Relaxed structures: Pa-3 RuS2(100) on Pnnm FeP2(101)

1 cell of RuS2(100) on 1 of FeP2(101), with [001] along [10-1]; the film is strained by +0.1% and +0.0% in the plane and +0.1% along its normal. The learned potential PET-MAD placed the film on the substrate, for up to three pairs of terminations. DFT then relaxed up to 6 Å on each side of the interface, with the rest of the substrate held and the rest of the film rigid, and the same atoms of each slab alone.

The interface (20 Fe, 40 P, 16 Ru and 32 S atoms), relaxed in r2SCAN+rVV10:
108
Lattice="5.6158 0 0 0 5.6211 0 0 0 57.6" pbc="T T F"
P 5.399 3.595 6.618
P 2.589 4.847 6.616
Fe 3.391 2.865 6.963
Fe 0.584 5.574 6.96
P 4.145 0.76 7.101
P 1.336 2.056 7.101
P 4.111 3.536 8.858
P 1.305 4.899 8.855
Fe 4.841 0.008 9.266
Fe 2.03 2.805 9.265
P 2.793 0.748 9.645
P 5.598 2.064 9.645
P 2.808 3.545 11.203
P 0 4.886 11.203
Fe 3.544 0 11.609
Fe 0.736 2.811 11.609
P 1.471 0.735 12.014
P 4.279 2.076 12.014
P 1.499 3.545 13.577
P 4.307 4.886 13.577
Fe 2.235 0 13.983
Fe 5.043 2.811 13.983
P 0.163 0.735 14.388
P 2.971 2.076 14.388
P 0.191 3.545 15.951
P 2.999 4.886 15.951
Fe 0.927 0 16.357
Fe 3.735 2.811 16.357
P 4.47 0.735 16.762
P 1.662 2.076 16.762
P 4.498 3.545 18.325
P 1.69 4.886 18.325
Fe 5.234 0 18.731
Fe 2.426 2.811 18.731
P 3.162 0.735 19.136
P 0.354 2.076 19.136
P 3.19 3.545 20.699
P 0.382 4.886 20.699
Fe 3.925 0 21.105
Fe 1.117 2.811 21.105
P 1.853 0.735 21.51
P 4.661 2.076 21.51
P 1.881 3.545 23.073
P 4.689 4.886 23.073
Fe 2.617 0 23.479
Fe 5.425 2.811 23.479
P 0.549 0.74 23.879
P 3.357 2.071 23.879
P 0.571 3.551 25.439
P 3.379 4.88 25.439
Fe 1.306 0.002 25.85
Fe 4.112 2.808 25.851
P 4.854 0.729 26.267
P 2.046 2.081 26.269
P 4.912 3.534 27.778
P 2.106 4.901 27.781
Fe 2.846 2.828 28.248
Fe 0.042 5.604 28.235
P 0.691 2.058 28.647
P 3.506 0.749 28.655
S 3.255 3.514 30.258
S 0.443 4.922 30.253
Ru 3.961 0.007 30.843
Ru 1.157 2.803 30.831
S 1.769 0.64 31.473
S 4.579 2.17 31.475
S 1.762 3.445 33.065
S 4.571 4.987 33.069
Ru 1.141 0 33.677
Ru 3.949 2.81 33.678
S 3.316 0.631 34.309
S 0.507 2.179 34.307
S 3.314 3.44 35.857
S 0.511 4.988 35.854
Ru 3.949 0 36.486
Ru 1.139 2.813 36.484
S 1.768 0.634 37.113
S 4.578 2.181 37.115
S 1.767 3.444 38.667
S 4.58 4.99 38.666
Ru 3.943 2.81 39.297
Ru 1.141 5.619 39.297
S 3.318 0.629 39.927
S 0.507 2.176 39.925
S 3.314 3.44 41.48
S 0.511 4.988 41.477
Ru 3.949 0 42.109
Ru 1.139 2.813 42.107
S 1.768 0.634 42.736
S 4.578 2.181 42.739
S 1.767 3.444 44.29
S 4.58 4.99 44.29
Ru 3.943 2.81 44.92
Ru 1.141 5.619 44.92
S 0.507 2.176 45.548
S 3.318 0.629 45.55
S 3.313 3.448 47.092
S 0.506 4.977 47.091
Ru 3.948 0.009 47.732
Ru 1.139 2.795 47.73
S 1.788 0.621 48.373
S 4.597 2.183 48.374
S 1.85 3.436 49.937
S 4.66 4.986 49.939
Ru 1.253 0.027 50.443
Ru 4.058 2.769 50.444
S 3.384 0.628 51.141
S 0.577 2.172 51.14

The strained slab of Pa-3 RuS2(100) alone (16 Ru and 32 S atoms), relaxed in r2SCAN+rVV10:
48
Lattice="5.6158 0 0 0 5.6211 0 0 0 34.56" pbc="T T F"
S 3.71 3.44 6.852
S 0.902 4.985 6.852
Ru 1.6 2.845 7.549
Ru 4.408 5.58 7.55
S 2.192 0.625 8.058
S 4.999 2.179 8.058
S 2.141 3.441 9.613
S 4.949 4.983 9.613
Ru 1.502 0 10.256
Ru 4.31 2.804 10.257
S 3.677 0.633 10.897
S 0.868 2.171 10.896
S 3.668 3.438 12.436
S 0.865 4.985 12.433
Ru 1.493 2.81 13.063
Ru 4.303 5.618 13.065
S 2.122 0.632 13.692
S 4.932 2.178 13.695
S 2.121 3.441 15.246
S 4.934 4.988 15.246
Ru 4.297 2.807 15.876
Ru 1.495 5.616 15.876
S 3.672 0.627 16.506
S 0.861 2.173 16.504
S 3.668 3.438 18.059
S 0.865 4.985 18.056
Ru 1.493 2.81 18.686
Ru 4.303 5.618 18.689
S 2.122 0.632 19.316
S 4.932 2.178 19.318
S 2.121 3.441 20.87
S 4.934 4.988 20.869
Ru 4.297 2.807 21.499
Ru 1.495 5.616 21.499
S 3.672 0.627 22.13
S 0.861 2.173 22.127
S 3.667 3.446 23.671
S 0.86 4.974 23.67
Ru 4.301 0.006 24.311
Ru 1.492 2.792 24.31
S 2.142 0.618 24.952
S 4.951 2.18 24.953
S 2.204 3.433 26.516
S 5.013 4.983 26.518
Ru 1.607 0.024 27.022
Ru 4.412 2.766 27.023
S 3.738 0.626 27.721
S 0.931 2.169 27.719
